Relaxed structures: P3221 SiO2(01-11) on Pmc21 ScAlN2(110) [wurtzite (10-10)]

2 cells of SiO2(01-11) on 2 of ScAlN2(110), with [2-1-10] along [001]; the film is strained by +1.2% and −0.8% in the plane and −0.1% along its normal. The learned potential PET-MAD placed the film on the substrate, for up to three pairs of terminations. DFT then relaxed up to 6 Å on each side of the interface, with the rest of the substrate held and the rest of the film rigid, and the same atoms of each slab alone.

The strained slab of P3221 SiO2(01-11) alone (72 O and 36 Si atoms), relaxed in r2SCAN+rVV10:
108
Lattice="4.9339 0 0 0 13.5687 0 0 0 32" pbc="T T F"
O 4.771 2.091 6.664
O 2.304 8.875 6.664
O 2.133 3.808 7.366
O 4.6 10.592 7.366
O 2.825 6.368 7.483
O 0.358 13.152 7.483
Si 0.661 3.195 7.61
Si 3.128 9.979 7.61
O 4.647 4.489 7.778
O 2.18 11.273 7.778
Si 4.726 1.016 7.936
Si 2.259 7.801 7.936
Si 3.113 4.892 8.08
Si 0.646 11.676 8.08
O 3.394 0.832 8.847
O 0.774 2.04 8.79
O 0.927 7.616 8.847
O 3.241 8.824 8.79
O 2.954 4.958 9.691
O 0.487 11.742 9.691
Si 3.165 0.855 10.479
Si 0.698 7.639 10.479
O 0.072 3.67 10.734
O 2.539 10.454 10.734
Si 4.024 4.929 10.925
O 0.024 6.246 10.92
Si 1.557 11.714 10.925
O 2.491 13.03 10.92
O 2.2 2.047 10.985
O 4.667 8.831 10.985
O 4.618 1.07 11.176
O 2.151 7.855 11.176
Si 0.671 2.346 11.436
Si 3.139 9.13 11.436
O 3.174 4.789 12.282
O 0.707 11.574 12.282
O 0.708 2.684 13.021
O 3.175 9.469 13.021
Si 3.138 5.053 13.877
Si 0.671 11.838 13.877
O 2.591 1.17 14.02
O 0.124 7.955 14.02
O 2.15 6.296 14.186
O 4.617 13.081 14.186
Si 1.644 2.447 14.31
Si 4.111 9.231 14.31
O 4.616 5.384 14.431
O 2.15 12.168 14.431
O 2.585 3.727 14.604
O 0.118 10.511 14.604
Si 0.672 6.624 14.743
Si 3.139 13.409 14.743
O 0.707 2.206 15.599
O 3.174 8.991 15.599
O 3.175 0.101 16.338
O 0.708 6.886 16.338
Si 0.671 2.47 17.194
Si 3.138 9.255 17.194
O 2.591 5.371 17.337
O 0.124 12.156 17.337
O 4.617 3.713 17.503
O 2.15 10.497 17.503
Si 1.644 6.648 17.627
Si 4.111 13.432 17.627
O 2.15 2.801 17.748
O 4.616 9.585 17.748
O 0.118 1.143 17.921
O 2.585 7.928 17.921
Si 3.139 4.041 18.06
Si 0.672 10.825 18.06
O 0.707 6.407 18.916
O 3.174 13.191 18.916
O 3.175 4.302 19.655
O 0.708 11.087 19.655
O 0.218 2.846 20.476
Si 0.637 6.717 20.493
O 2.685 9.631 20.476
Si 3.104 13.501 20.493
O 2.049 1.095 20.698
O 4.516 7.879 20.698
Si 4.106 3.979 20.91
Si 1.639 10.764 20.91
O 4.549 0.29 21.072
O 2.082 7.074 21.072
Si 0.641 1.534 21.345
Si 3.108 8.319 21.345
O 0.081 5.366 21.438
O 2.548 12.15 21.438
O 3.179 3.506 22.101
O 0.712 10.29 22.101
O 0.681 1.942 22.873
O 3.148 8.726 22.873
O 2.626 0.389 23.435
Si 0.424 5.633 23.36
O 0.159 7.173 23.435
Si 2.891 12.417 23.36
O 1.926 5.203 23.525
O 4.393 11.987 23.525
Si 2.954 3.958 23.659
Si 0.487 10.742 23.659
O 4.374 4.612 24.075
O 1.907 11.396 24.075
Si 1.533 1.422 24.228
Si 4 8.206 24.228
O 2.465 2.752 24.549
O 4.932 9.536 24.549
O 0.713 0.758 25.337
O 3.179 7.543 25.337
